Relaxed point defects in SrSbSe2F (P4/nmm)

Each is one defect in a periodic cell, named by the atoms that it adds and removes. Nearby atoms may have rearranged, and its site needn't be the most stable one. Unless it was free, the lattice is the bulk crystal's, which may come from another functional.

One interstitial Zn atom (F16Sb16Se32Sr16Zn), loosely relaxed in r2SCAN+rVV10:
81
Lattice="8.1648 8.1648 0 -8.1648 8.1648 0 0 0 14.3184" pbc="T T T"
Sr -7.141 9.185 1.341
Sr -2.97 9.183 1.27
Sr -3.01 5.08 1.393
Sr 1.028 5.097 1.387
Sr 1.051 9.185 1.396
Sr 5.123 9.185 1.388
Sr -3.011 13.288 1.393
Sr 1.027 13.271 1.387
Se -0.973 3.008 2.683
Se 3.067 7.122 2.662
Se -1.015 7.156 2.651
Se 7.199 7.199 2.68
Se -1.016 11.213 2.653
Se 3.066 11.252 2.666
Se 3.122 3.133 2.848
Se -5.042 7.075 2.84
Zn -4.857 9.185 3.949
Sb -0.979 2.868 5.219
Sb 3.066 7.114 5.205
Sb -1.097 7.196 5.186
Sb 7.184 7.345 5.216
Sb -1.099 11.175 5.188
Sb 3.069 11.26 5.207
Se -3.012 4.724 5.541
Se 5.155 5.487 5.543
Se -2.93 9.185 5.537
Se 0.691 9.185 5.532
Sb 2.967 3.513 5.588
Se 0.749 4.855 5.591
Sb -5.196 6.691 5.579
Se -6.666 9.191 5.616
Se 4.702 9.189 5.562
Se 0.746 13.518 5.587
Se -1.205 3.025 8.706
Se 2.843 3.108 8.723
Se -5.323 7.096 8.72
Se -1.241 7.146 8.691
Se 2.841 7.142 8.693
Se 6.956 7.18 8.698
Se -1.244 11.227 8.691
Se 2.844 11.233 8.693
Sb -2.952 5.066 9.015
Sb -7.024 9.184 9.003
Sb -2.956 9.186 9.045
Sb 1.112 9.188 9.02
Sb 5.195 9.184 9.049
Sb -2.955 13.308 9.018
Sb 1.097 5.144 9.053
Sb 1.095 13.228 9.053
Se -3.043 5.096 11.547
Se -7.1 9.181 11.537
Se 1.053 9.184 11.549
Se -3.041 13.27 11.549
Se 1.061 5.106 11.577
Se -3.041 9.185 11.569
Se 5.114 9.184 11.57
Se 1.057 13.261 11.577
Sr -1.001 3.056 12.846
Sr -0.984 7.128 12.841
Sr -0.985 11.238 12.84
Sr -1.003 15.312 12.847
Sr -5.076 7.135 12.866
Sr 3.086 7.142 12.884
Sr -5.077 11.232 12.864
Sr 3.085 11.226 12.884
F -0.994 1.019 14.247
F -0.961 9.182 14.23
F -3.03 3.058 14.273
F 1.051 3.058 14.272
F -5.073 5.116 14.306
F -0.987 5.09 14.272
F 3.093 5.084 14.305
F -7.115 7.144 14.272
F -3.029 7.123 14.26
F 1.04 7.133 14.278
F 5.135 7.144 14.274
F -5.066 9.183 14.311
F 3.083 9.184 14.281
F -3.031 11.241 14.259
F 1.039 11.233 14.278
F -0.99 13.274 14.271

One interstitial Cl atom (ClF16Sb16Se32Sr16, charge +2, atomic moments summing to 0.7 μB), relaxed in r2SCAN+rVV10:
81
Lattice="8.1648 8.1648 0 -8.1648 8.1648 0 0 0 14.3184" pbc="T T T"
Sr 1.041 13.382 1.247
Sr 1.052 1.114 1.338
Sr 5.094 5.177 1.344
Sr 5.077 9.298 1.329
Sr -3.08 5.215 1.37
Sr 1.028 5.172 1.355
Sr 1.029 9.246 1.377
Sr -3.065 9.25 1.362
Cl -5.085 7.292 2.425
Se 7.084 7.316 2.514
Se 3.093 3.123 2.677
Se -1.035 3.157 2.654
Se -1.032 7.2 2.697
Se 3.086 7.203 2.675
Se -0.956 11.325 2.711
Se 3.047 11.339 2.777
Se 1.237 13.93 4.38
Sb 7.25 7.291 5.014
Sb -0.935 3.119 5.164
Sb -0.912 7.064 5.207
Sb 3.229 7.075 5.177
Sb -1.058 10.92 5.167
Sb -4.978 11.281 5.187
Sb 3.275 11.117 5.279
Se 0.813 1.155 5.392
Se 5.036 5.043 5.497
Se 0.848 5.08 5.536
Se -3.334 9.124 5.47
Se -3.39 5.203 5.61
Se 0.837 9.019 5.55
Se 5.025 9.008 5.556
Sb -5.038 7.208 6.072
Se 0.882 12.465 6.135
Se -0.714 15.334 8.643
Se -0.77 3.129 8.66
Se -0.773 7.176 8.702
Se 3.307 7.193 8.688
Se 3.338 11.231 8.723
Se -4.832 11.291 8.675
Se -0.753 11.249 8.756
Se -4.774 7.185 8.875
Sb 0.945 1.099 9.025
Sb 0.97 5.17 9.042
Sb 5.041 5.176 9.021
Sb 5.057 9.206 9.045
Sb -3.042 9.341 9.049
Sb -3.042 5.049 9.069
Sb 0.973 9.19 9.06
Sb 0.956 13.324 9.207
Se 1.044 1.078 11.528
Se 5.139 5.172 11.537
Se -3.051 5.168 11.57
Se 1.034 5.168 11.554
Se 1.037 9.247 11.571
Se -3.031 9.255 11.55
Se 5.124 9.256 11.557
Se 1.032 13.358 11.686
Sr 3.086 3.149 12.828
Sr 3.074 7.21 12.845
Sr 3.084 11.281 12.845
Sr -1.005 3.145 12.861
Sr -5.068 7.243 12.886
Sr -0.987 7.21 12.861
Sr 7.129 7.244 12.858
Sr -1.011 11.282 12.872
F -7.142 7.263 14.226
F -5.082 9.3 14.238
F -1.021 1.126 14.255
F 1.047 3.141 14.256
F -3.067 3.168 14.279
F -5.079 5.167 14.254
F -1.026 5.179 14.285
F 3.067 5.17 14.262
F -3.02 7.229 14.258
F 1.042 7.214 14.282
F 5.094 7.23 14.256
F -1.01 9.251 14.296
F 3.046 9.263 14.276
F -3.04 11.292 14.279
F 1.043 11.289 14.289
F -1.032 13.336 14.271

One interstitial Cl atom (ClF32Sb32Se64Sr32, charge +1), relaxed in r2SCAN+rVV10:
161
Lattice="-16.3297 0 0 0 -16.3297 0 -8.1648 -8.1648 14.3184" pbc="T T T"
F -5.133 -15.287 0.017
F -1.047 -15.284 0.019
F -3.094 -13.259 0.011
F -1.053 -11.222 0.002
F -3.086 -9.176 0.004
F -5.118 -7.142 0.002
F -1.049 -7.131 0.002
F -15.349 -5.07 -0.001
F -7.181 -5.093 0
F -3.083 -5.084 0.011
F -9.229 -3.045 0.001
F -5.125 -3.049 0.011
F -1.053 -3.032 0.008
F -15.348 -0.979 0.015
F -7.185 -0.995 0.001
F -3.094 -0.994 0.014
Sr -15.305 -11.221 1.308
Sr -15.312 -15.261 1.42
Sr -11.264 -15.269 1.387
Sr -7.187 -15.293 1.419
Sr -3.097 -15.289 1.437
Sr -11.245 -11.229 1.354
Sr -7.173 -11.208 1.399
Sr -3.092 -11.223 1.42
Sr -15.337 -7.119 1.405
Sr -11.232 -7.107 1.366
Sr -7.173 -7.131 1.416
Sr -3.077 -7.132 1.424
Sr -15.339 -3.023 1.421
Sr -11.269 -3.034 1.408
Sr -7.194 -3.043 1.417
Sr -3.09 -3.035 1.434
Cl -13.205 -13.277 2.424
Se -13.208 -9.111 2.57
Se -5.176 -17.353 2.709
Se -17.378 -17.304 2.737
Se -13.291 -17.291 2.727
Se -9.243 -17.331 2.704
Se -9.224 -13.238 2.703
Se -5.157 -13.249 2.712
Se -17.348 -9.222 2.738
Se -9.211 -9.167 2.689
Se -5.115 -9.165 2.711
Se -17.374 -5.067 2.72
Se -13.31 -5.074 2.703
Se -9.241 -5.094 2.706
Se -5.133 -5.087 2.687
Se -17.366 -13.246 2.797
Se -14.696 -11.439 4.402
Sb -13.333 -9.188 5.098
Sb -9.201 -17.436 5.231
Sb -5.349 -17.412 5.231
Sb -5.29 -13.212 5.235
Sb -9.263 -13.124 5.225
Sb -9.295 -9.12 5.209
Sb -5.18 -9.123 5.235
Sb -17.575 -9.013 5.233
Sb -9.375 -5.152 5.234
Sb -5.189 -5.098 5.206
Sb -17.425 -4.963 5.247
Sb -13.373 -5.016 5.22
Sb -17.521 -17.305 5.257
Sb -13.304 -17.296 5.254
Sb -17.734 -13.473 5.3
Se -7.429 -19.376 5.548
Se -11.187 -14.972 5.53
Se -11.03 -11.149 5.469
Se -11.247 -7.229 5.531
Se -19.181 -19.326 5.57
Se -15.137 -19.206 5.568
Se -7.279 -15.606 5.577
Se -3.32 -15.523 5.563
Se -14.983 -15.233 5.575
Se -3.244 -11.609 5.616
Se -7.002 -11.051 5.565
Se -15.421 -7.517 5.567
Se -6.904 -7.13 5.569
Se -19.437 -6.696 5.595
Se -11.323 -3.374 5.592
Sb -13.18 -13.383 6.075
Se -16.231 -11.215 6.111
Se -17.388 -17.563 8.734
Se -9.235 -17.598 8.731
Se -5.356 -17.378 8.748
Se -5.169 -13.485 8.737
Se -9.425 -13.291 8.74
Se -9.231 -9.395 8.727
Se -13.53 -9.225 8.73
Se -13.323 -5.332 8.717
Se -5.146 -5.31 8.75
Se -9.439 -5.14 8.75
Se -13.506 -17.377 8.763
Se -17.618 -13.304 8.779
Se -17.406 -9.437 8.802
Se -5.345 -9.199 8.758
Se -17.591 -5.109 8.763
Se -13.288 -13.576 8.931
Sb -19.31 -19.396 9.082
Sb -11.153 -19.433 9.083
Sb -15.331 -19.306 9.065
Sb -7.171 -19.299 9.085
Sb -15.283 -15.41 9.097
Sb -11.155 -15.285 9.106
Sb -7.074 -15.323 9.071
Sb -19.451 -15.215 9.081
Sb -19.34 -11.259 9.109
Sb -11.122 -11.213 9.081
Sb -7.17 -11.112 9.08
Sb -15.233 -7.161 9.068
Sb -11.268 -7.054 9.076
Sb -7.055 -7.148 9.078
Sb -19.424 -7.018 9.069
Sb -15.341 -11.112 9.211
Se -19.417 -19.385 11.594
Se -15.333 -19.375 11.589
Se -11.252 -19.392 11.606
Se -7.184 -19.379 11.607
Se -19.432 -15.287 11.603
Se -15.327 -15.3 11.61
Se -11.248 -15.298 11.616
Se -7.186 -15.298 11.596
Se -19.42 -11.226 11.625
Se -11.26 -11.222 11.6
Se -7.198 -11.2 11.603
Se -15.319 -7.156 11.592
Se -19.426 -7.132 11.587
Se -11.274 -7.136 11.602
Se -7.176 -7.14 11.596
Se -15.33 -11.205 11.707
Sr -21.457 -21.433 12.882
Sr -17.364 -21.425 12.86
Sr -13.3 -21.426 12.906
Sr -9.232 -21.432 12.885
Sr -21.462 -17.319 12.868
Sr -17.375 -17.342 12.878
Sr -13.296 -17.347 12.905
Sr -9.22 -17.342 12.896
Sr -17.391 -13.253 12.905
Sr -13.289 -13.26 12.944
Sr -21.48 -13.244 12.893
Sr -9.216 -13.244 12.912
Sr -21.476 -9.172 12.889
Sr -17.391 -9.163 12.912
Sr -13.294 -9.162 12.934
Sr -9.221 -9.161 12.917
F -21.443 -19.368 14.249
F -21.463 -23.474 14.29
F -17.381 -23.45 14.306
F -23.52 -21.431 14.286
F -19.39 -21.421 14.257
F -15.344 -21.418 14.302
F -17.365 -19.38 14.289
F -13.292 -19.379 14.311
F -23.512 -17.323 14.297
F -19.41 -17.333 14.272
F -15.339 -17.332 14.309
F -21.469 -15.276 14.294
F -17.361 -15.297 14.286
F -19.436 -13.232 14.3
F -21.477 -11.197 14.312
F -19.434 -9.156 14.309

One interstitial S atom (F16SSb16Se32Sr16, charge -2), relaxed in r2SCAN+rVV10:
81
Lattice="8.1648 8.1648 0 -8.1648 8.1648 0 0 0 14.3184" pbc="T T T"
F -3.053 7.098 0
F 1.039 7.16 -0.001
F 7.112 9.186 0.002
F 1.041 11.209 0.001
F -3.054 11.27 0
F -0.983 9.182 0.056
Sr 0.997 1.019 1.401
Sr -3.09 5.098 1.403
Sr 1.007 5.108 1.395
Sr 5.074 5.106 1.401
Sr -3.1 9.184 1.354
Sr 1.022 9.184 1.447
Sr 5.086 9.185 1.41
Sr 1.01 13.264 1.394
Se 2.991 3.103 2.587
Se -5.171 7.101 2.597
Se -1.063 3.081 2.668
Se -1.002 7.113 2.706
Se 3.055 7.147 2.716
Se 7.1 7.119 2.669
Se 3.054 11.228 2.716
Se -0.998 11.259 2.706
Se -3.124 9.185 4.538
Sb -0.967 3.088 5.198
Sb 3.176 7.103 5.245
Sb -4.934 7.276 5.173
Sb -4.94 11.097 5.164
Sb -0.913 11.251 5.249
Sb 3.173 11.269 5.244
Sb -0.969 15.28 5.199
Sb -0.91 7.119 5.251
Se 0.698 1.015 5.399
Se 0.839 5.083 5.529
Se 0.841 13.285 5.53
Se -3.234 5.133 5.562
Se 4.928 5.07 5.556
Se 0.824 9.186 5.564
Se 4.892 9.189 5.551
S -4.855 9.199 7.144
Se -0.895 3.273 8.706
Se 3.346 7.223 8.749
Se -0.896 15.095 8.707
Se -0.888 7.203 8.758
Se 3.346 11.149 8.751
Se -0.885 11.167 8.759
Sb 0.898 5.193 9.041
Sb -6.83 9.191 9.021
Sb 0.9 13.18 9.048
Sb -3.07 5.018 9.059
Sb 5.097 5.186 9.062
Sb 0.884 9.185 9.086
Sb 5.121 9.183 9.07
Sb -3.287 9.19 9.271
Se -5.056 7.177 9.678
Se -5.054 11.189 9.701
Se 0.958 1.018 11.628
Se -3.015 5.049 11.593
Se 0.983 5.167 11.587
Se 5.151 5.156 11.599
Se 1.013 9.184 11.608
Se 5.102 9.185 11.6
Se 0.984 13.202 11.594
Se -2.987 9.186 11.848
Sr -1.011 3.054 12.881
Sr 3.043 3.051 12.902
Sr -1.016 7.143 12.928
Sr -5.12 7.153 12.895
Sr 3.062 7.151 12.869
Sr -1.015 11.224 12.931
Sr 3.063 11.219 12.87
Sr -1.01 15.317 12.884
F 0.989 3.083 14.301
F -1.036 5.096 14.314
F 3.043 5.136 14.273
F 5.09 7.156 14.302
F -5.151 9.182 14.314
F 3.048 9.185 14.311
F 5.092 11.215 14.301
F 3.047 13.237 14.274
F -1.035 13.272 14.316
F 0.994 15.289 14.302

One interstitial S atom (F16SSb16Se32Sr16), loosely relaxed in r2SCAN+rVV10:
81
Lattice="8.1648 8.1648 0 -8.1648 8.1648 0 0 0 14.3184" pbc="T T T"
F -0.964 1.018 0.003
Sr -7.052 9.184 1.342
Sr -2.966 5.068 1.39
Sr 1.088 5.108 1.417
Sr -2.959 9.184 1.383
Sr 1.077 9.184 1.413
Sr 5.158 9.183 1.422
Sr -2.967 13.3 1.389
Sr 1.089 13.26 1.415
Se -4.942 7.081 2.586
Se -4.944 11.288 2.587
Se -0.961 7.116 2.711
Se 3.111 7.154 2.72
Se 3.111 11.217 2.72
Se -0.96 11.256 2.709
Se -0.948 3.023 2.759
Se -0.944 15.343 2.76
S -6.613 9.186 4.399
Sb -5.009 7.227 5.113
Sb -5.012 11.146 5.115
Sb -1.002 7.028 5.241
Sb 3.014 7.222 5.241
Sb 3.011 11.146 5.242
Sb -1.002 11.342 5.238
Sb -1.209 3.225 5.272
Sb 6.956 6.98 5.273
Se -3.12 5.282 5.548
Se -3.161 9.187 5.52
Se 1.048 9.197 5.542
Se -3.131 13.101 5.549
Se 0.84 4.982 5.566
Se 4.86 9.188 5.58
Se 0.837 13.386 5.568
Se 0.289 1.022 6.165
Se 2.862 3.034 8.742
Se -1.228 3.061 8.734
Se -1.195 7.131 8.729
Se 2.86 7.145 8.729
Se 6.935 7.146 8.737
Se -5.303 7.173 8.746
Se -1.197 11.242 8.732
Se 2.858 11.231 8.73
Sb 1.158 9.187 9.042
Sb -2.94 5.116 9.06
Sb 1.164 5.084 9.057
Sb -2.913 9.188 9.054
Sb 5.212 9.187 9.082
Sb -2.941 13.256 9.063
Sb 1.161 13.287 9.06
Sb -6.982 9.185 9.237
Se -3 5.094 11.59
Se 1.088 5.095 11.584
Se -2.996 9.185 11.583
Se 1.085 9.184 11.574
Se 5.167 9.186 11.603
Se -3.001 13.277 11.592
Se 1.09 13.275 11.588
Se -7.057 9.186 11.741
Sr -0.962 3.066 12.891
Sr -5.014 7.12 12.907
Sr -0.948 7.137 12.869
Sr 3.117 7.149 12.889
Sr -5.015 11.248 12.907
Sr -0.948 11.23 12.87
Sr 3.118 11.217 12.889
Sr -0.962 15.303 12.892
F -2.999 3.037 14.305
F 1.084 3.082 14.305
F -5.028 5.07 14.308
F -0.939 5.09 14.3
F 3.135 5.13 14.307
F -7.08 7.119 14.305
F -2.964 7.122 14.285
F 1.077 7.142 14.305
F 5.165 7.164 14.304
F -4.993 9.183 14.286
F -0.937 9.183 14.292
F 3.115 9.182 14.313
F -2.964 11.243 14.286
F 1.077 11.222 14.305
F -0.939 13.275 14.299

One interstitial S atom (F16SSb16Se32Sr16, charge +6), loosely relaxed in r2SCAN+rVV10:
81
Lattice="8.1648 8.1648 0 -8.1648 8.1648 0 0 0 14.3184" pbc="T T T"
Sr 0.982 1.087 1.081
Sr -2.917 9.231 1.106
Sr 1.038 13.184 1.1
Sr -2.981 5.106 1.286
Sr 1.047 5.136 1.325
Sr 1.109 9.174 1.325
Sr 5.127 9.252 1.295
Sr -2.967 13.257 1.265
Se -0.953 3.03 2.643
Se -0.974 11.237 2.617
Se 3.237 7.08 2.671
Se -1.049 7.186 2.652
Se 3.081 11.35 2.677
Se -0.861 15.329 2.893
S -5.057 8.409 3.041
Se -5.154 10.604 3.127
Se 1.316 14.971 3.673
Sb -1.02 3.216 5.145
Sb -0.925 11.099 5.108
Sb -0.857 7.145 5.153
Sb 3.152 7.108 5.184
Sb 3.009 11.435 5.179
Se 0.841 5.085 5.409
Se -3.183 13.044 5.422
Se 0.993 9.007 5.47
Se -3.434 5.357 5.551
Se 4.965 9.047 5.591
Se 0.82 13.007 5.572
Se 0.62 1.232 5.67
Sb 6.998 7.439 5.856
Se -3.224 9.187 5.943
Sb -4.974 11.196 5.893
Sb -5.006 7.315 6.165
Se -1.152 3.094 8.611
Se -1.138 7.121 8.628
Se 2.947 7.139 8.581
Se 2.912 11.205 8.581
Se -1.138 11.258 8.625
Se 7.01 7.275 8.651
Se 2.987 3.156 8.783
Se -5.188 7.192 8.84
Sb 1.08 1.139 9.03
Sb -2.882 5.108 9.029
Sb 1.132 5.236 8.972
Sb 1.175 9.173 8.97
Sb 5.159 9.313 9.028
Sb 1.117 13.145 9.021
Sb -2.891 13.289 8.957
Sb -2.825 9.191 9.134
Se -2.999 13.316 11.442
Se -3.017 5.14 11.517
Se 1.118 5.138 11.467
Se -7.096 9.21 11.518
Se 1.134 9.181 11.465
Se 5.17 9.19 11.514
Se 1.086 13.302 11.501
Se -3.002 9.196 11.617
Sr -0.936 11.22 12.721
Sr -0.986 3.124 12.769
Sr 3.118 3.119 12.783
Sr -0.923 7.146 12.804
Sr -5.039 7.165 12.82
Sr 3.136 11.23 12.79
Sr -0.997 15.326 12.783
Sr 3.129 7.154 12.856
F -1.049 1.05 14.165
F -3.011 3.098 14.225
F 1.071 3.147 14.192
F -5.031 5.145 14.243
F -0.956 5.126 14.232
F -7.107 7.146 14.218
F -5.058 9.244 14.195
F -0.876 9.197 14.179
F 3.133 9.206 14.245
F 1.086 11.168 14.158
F -2.992 11.285 14.19
F -0.999 13.262 14.152
F 3.128 5.077 14.305
F -3.015 7.136 14.251
F 1.104 7.137 14.255
F 5.192 7.154 14.286

One interstitial S atom (F16SSb16Se32Sr16, charge -1, atomic moments summing to 0.5 μB), loosely relaxed in r2SCAN+rVV10:
81
Lattice="8.1648 8.1648 0 -8.1648 8.1648 0 0 0 14.3184" pbc="T T T"
F 1.023 3.049 0.013
F -5.106 5.113 0.017
F -1.025 5.086 0.019
F 3.063 5.095 0.018
F -3.079 7.127 0.006
F 1.037 7.136 0.005
F 5.094 7.147 0.027
F -7.143 7.158 0.014
F -5.132 9.186 0.017
F -1.01 9.188 0
F 3.059 9.187 0.014
F 7.129 9.187 0.036
F -3.079 11.247 0.007
F 1.034 11.238 0.007
F 5.095 11.226 0.024
F -1.028 13.285 0.023
Sr -3.069 9.186 1.346
Sr 1.041 5.078 1.432
Sr 1.033 9.188 1.434
Sr 1.037 13.295 1.435
Sr 1.01 1.021 1.463
Sr -3.072 5.102 1.452
Sr 5.094 5.106 1.457
Sr 5.087 9.188 1.456
Se -0.944 7.079 2.646
Se -1.032 3.065 2.747
Se 3.06 7.141 2.75
Se 7.132 7.148 2.747
Se -0.946 11.29 2.665
Se -5.107 7.171 2.819
Se -5.11 11.201 2.815
Se 3.06 11.238 2.75
Se -2.636 9.193 4.441
Sb -0.963 7.168 5.208
Sb -0.978 11.216 5.227
Sb -0.992 3.093 5.284
Sb 3.116 7.158 5.292
Sb 3.109 11.235 5.293
Sb -1.004 15.296 5.285
Sb 2.867 3.203 5.36
Sb -5.315 7.004 5.36
Se 0.727 1.023 5.617
Se 4.856 5.005 5.617
Se 0.794 5.083 5.579
Se -3.342 5.166 5.624
Se 0.852 9.153 5.584
Se 4.82 9.194 5.609
Se 0.776 13.296 5.579
S -3.982 9.169 6.129
Se -0.824 3.07 8.768
Se 3.263 7.142 8.78
Se -0.831 7.152 8.766
Se -0.83 11.205 8.764
Se 3.259 11.222 8.782
Se -0.827 15.302 8.768
Se -4.923 7.136 8.874
Se -4.92 11.226 8.87
Sb 0.878 1.02 9.083
Sb -3.193 5.095 9.088
Sb 0.889 5.11 9.082
Sb 4.977 5.101 9.083
Sb 0.898 9.178 9.081
Sb 4.974 9.183 9.084
Sb 0.884 13.255 9.08
Sb -3.189 9.182 9.184
Se 0.997 1.019 11.621
Se -3.066 5.095 11.626
Se 1.002 5.104 11.619
Se 5.099 5.109 11.622
Se 1.004 9.184 11.62
Se 5.09 9.185 11.622
Se 0.999 13.266 11.617
Se -3.061 9.185 11.698
Sr -1.031 3.055 12.924
Sr 3.046 3.07 12.892
Sr -5.119 7.136 12.892
Sr -1.011 7.127 12.923
Sr 3.063 7.144 12.909
Sr 7.133 7.151 12.926
Sr -1.012 11.246 12.923
Sr 3.061 11.227 12.909

One interstitial S atom (F16SSb16Se32Sr16, charge +1, atomic moments summing to 0.6 μB), relaxed in r2SCAN+rVV10:
81
Lattice="8.1648 8.1648 0 -8.1648 8.1648 0 0 0 14.3184" pbc="T T T"
F -1.015 1.02 0.036
F 1.027 3.047 0.032
F -3.062 3.067 0.029
F -5.085 5.112 0.03
F -1.004 5.079 0.033
F 3.082 5.092 0.029
F -3.061 7.125 0.019
F 1.051 7.126 0.014
F 5.102 7.139 0.03
F -7.14 7.157 0.034
F -5.112 9.185 0.032
F -0.98 9.184 0.015
F 3.085 9.185 0.007
F -3.062 11.245 0.02
F 1.048 11.241 0.013
F -1.007 13.289 0.032
Sr -3.045 9.185 1.341
Sr 1.018 1.021 1.444
Sr -3.054 5.103 1.441
Sr 1.053 5.075 1.424
Sr 1.062 9.185 1.405
Sr 5.106 9.186 1.421
Sr -3.055 13.266 1.442
Sr 1.051 13.292 1.423
Se -0.94 7.092 2.662
Se 3.065 7.142 2.75
Se 3.067 11.228 2.749
Se -0.939 11.279 2.664
Se -1.036 3.056 2.778
Se 7.131 7.148 2.78
Se -5.088 7.191 2.82
Se -5.089 11.181 2.822
Se -2.595 9.187 4.528
Sb -1.033 7.06 5.199
Sb -1.031 11.313 5.201
Sb -1.151 2.973 5.29
Sb 2.833 3.187 5.337
Sb -5.322 7.012 5.333
Sb 2.933 7.16 5.262
Sb 7.006 7.213 5.291
Sb 2.942 11.2 5.263
Se 0.821 1.043 5.622
Se 1.025 5.234 5.59
Se -3.104 5.382 5.603
Se 1.147 9.183 5.58
Se 5.204 9.175 5.618
Se -3.077 13.012 5.596
Se 1.032 13.128 5.594
S -3.969 9.173 6.183
Se -1.252 3.064 8.75
Se 6.918 7.145 8.748
Se -1.253 7.185 8.743
Se -1.264 11.19 8.743
Se 2.806 3.071 8.766
Se -5.355 7.135 8.76
Se 2.838 7.143 8.759
Se 2.834 11.232 8.76
Sb -2.971 5.112 9.088
Sb 1.098 5.112 9.102
Sb -7.08 9.191 9.108
Sb 1.125 9.193 9.101
Sb 5.188 9.19 9.104
Sb 1.098 13.248 9.103
Sb -2.973 13.254 9.087
Sb -2.977 9.191 9.219
Se -3.047 5.116 11.616
Se 1.026 5.098 11.625
Se -7.136 9.184 11.633
Se 1.022 9.184 11.625
Se 5.112 9.186 11.627
Se -3.048 13.259 11.615
Se 1.023 13.275 11.626
Se -3.028 9.182 11.727
Sr -1.02 3.057 12.92
Sr 3.059 3.066 12.912
Sr -5.107 7.139 12.913
Sr -0.995 7.123 12.932
Sr 3.073 7.138 12.904
Sr 7.143 7.148 12.921
Sr -0.997 11.245 12.931
Sr 3.073 11.233 12.903

One interstitial S atom (F16SSb16Se32Sr16, charge +5, atomic moments summing to 0.7 μB), loosely relaxed in r2SCAN+rVV10:
81
Lattice="8.1648 8.1648 0 -8.1648 8.1648 0 0 0 14.3184" pbc="T T T"
F -5.034 5.128 0.005
Sr 1.037 5.191 1.113
Sr -7.174 9.125 1.124
Sr -2.912 9.145 1.128
Sr -2.963 5.12 1.287
Sr 5.124 9.117 1.321
Sr 1.11 9.199 1.349
Sr 1.048 13.24 1.347
Sr -2.98 13.265 1.308
Se -0.964 7.139 2.605
Se 3.085 7.024 2.69
Se -1.046 11.2 2.664
Se 3.234 11.294 2.683
Se -0.948 15.341 2.657
Se -0.875 3.054 2.926
Se -5.112 7.761 3.106
S -5.029 9.969 3.068
Se 1.295 3.452 3.706
Sb -0.91 7.292 5.105
Sb 3.04 6.951 5.201
Sb -0.857 11.23 5.174
Sb 3.162 11.284 5.2
Sb -1.047 15.153 5.165
Se -3.19 5.298 5.441
Se 4.693 4.835 5.534
Se 0.966 9.348 5.467
Se 0.808 13.287 5.454
Se 0.849 5.374 5.584
Se 4.95 9.356 5.618
Se 0.586 0.804 5.71
Sb -1.152 2.764 5.878
Sb -4.973 7.159 5.857
Se -3.235 9.146 5.974
Sb -5.03 11.021 6.158
Se 2.9 7.144 8.617
Se 2.929 11.213 8.603
Se -1.173 2.922 8.691
Se -1.143 7.085 8.681
Se 6.991 7.123 8.658
Se -1.148 11.224 8.665
Se -5.192 7.052 8.798
Se 2.964 3.002 8.866
Sb -2.915 5.077 8.998
Sb 1.131 5.198 9.038
Sb 1.182 9.195 8.987
Sb 1.143 13.145 9.009
Sb -2.885 13.252 9.042
Sb -7.071 9.053 9.076
Sb 5.161 9.065 9.06
Sb -2.836 9.17 9.152
Se -2.993 5.053 11.488
Se 1.083 5.056 11.526
Se 1.128 9.189 11.489
Se 5.175 9.175 11.549
Se -3.016 13.232 11.533
Se 1.112 13.238 11.51
Se -7.095 9.157 11.564
Se -3.002 9.18 11.642
Sr -0.937 7.148 12.738
Sr -0.995 3.037 12.809
Sr -5.048 7.091 12.801
Sr 3.136 7.138 12.798
Sr -5.039 11.203 12.833
Sr -0.922 11.226 12.819
Sr -0.982 15.252 12.8
Sr 3.129 11.215 12.874
F 1.063 3.059 14.247
F -0.999 5.104 14.172
F -2.993 7.089 14.205
F 5.152 7.107 14.244
F 1.091 7.204 14.17
F -5.056 9.131 14.218
F -0.87 9.175 14.195
F 7.122 9.158 14.209
F 1.077 15.232 14.226
F -2.973 3.048 14.311
F 3.137 5.058 14.258
F 3.133 9.159 14.263
F -3.015 11.238 14.264
F 1.104 11.234 14.277
F -0.955 13.245 14.253

One interstitial Co atom (CoF16Sb16Se32Sr16, charge +3, atomic moments summing to 3.3 μB), relaxed in r2SCAN+rVV10:
81
Lattice="8.1648 8.1648 0 -8.1648 8.1648 0 0 0 14.3184" pbc="T T T"
F -5.078 5.107 0.022
F 3.088 5.09 0.022
Sr -2.997 9.179 1.248
Sr -7.146 9.181 1.3
Sr -3.025 5.077 1.383
Sr 1.034 5.111 1.376
Sr 1.053 9.182 1.396
Sr 5.123 9.184 1.404
Sr -3.026 13.286 1.383
Sr 1.032 13.254 1.377
Se -0.946 3.051 2.712
Se -1.049 7.144 2.692
Se 3.069 7.112 2.709
Se -1.051 11.217 2.691
Se 3.066 11.256 2.711
Se -0.949 15.318 2.711
Se -5.058 7.183 2.936
Se -5.057 11.176 2.945
Co -4.929 9.175 3.957
Sb -1.119 3.05 5.219
Sb -1.189 7.138 5.191
Sb 2.97 7.209 5.223
Sb 7.044 7.153 5.218
Sb -1.189 11.222 5.19
Sb 2.966 11.163 5.225
Se -2.87 5.075 5.525
Se -2.986 9.183 5.51
Se 1.199 9.185 5.532
Se 5.335 9.184 5.544
Se -2.871 13.285 5.526
Se 1.194 5.204 5.619
Se -6.773 9.177 5.644
Se 1.195 13.172 5.623
Sb 2.939 3.29 5.965
Sb -5.224 6.917 5.99
Se -1.21 3.021 8.707
Se -1.26 7.137 8.677
Se 2.852 7.16 8.716
Se 6.955 7.182 8.701
Se -1.26 11.234 8.679
Se 2.849 11.211 8.72
Se 2.792 3.129 8.794
Se -5.374 7.076 8.802
Sb 1.007 1.022 9.09
Sb -2.942 5.053 9.081
Sb 1.046 5.228 9.103
Sb -2.94 9.186 9.102
Sb 1.131 9.185 9.068
Sb 5.187 9.183 9.077
Sb 1.042 13.137 9.106
Sb -2.945 13.316 9.079
Se -3.048 5.104 11.584
Se 1.044 5.101 11.605
Se -7.112 9.182 11.582
Se -3.062 9.181 11.599
Se 1.035 9.183 11.579
Se 5.128 9.182 11.586
Se -3.047 13.261 11.583
Se 1.041 13.262 11.608
Sr -1.019 3.064 12.877
Sr 3.082 3.081 12.889
Sr -5.084 7.117 12.89
Sr -0.988 7.131 12.866
Sr 3.079 7.151 12.899
Sr -0.99 11.231 12.869
Sr 3.078 11.214 12.899
Sr -1.02 15.301 12.877
F -1.009 1.017 14.281
F -3.043 3.055 14.309
F 1.044 3.068 14.298
F -0.995 5.096 14.303
F -7.123 7.13 14.297
F -3.043 7.114 14.285
F 1.033 7.139 14.309
F 5.122 7.144 14.31
F -5.084 9.181 14.292
F -0.966 9.18 14.268
F 3.09 9.183 14.316
F -3.045 11.246 14.287
F 1.031 11.225 14.31
F -0.998 13.267 14.304
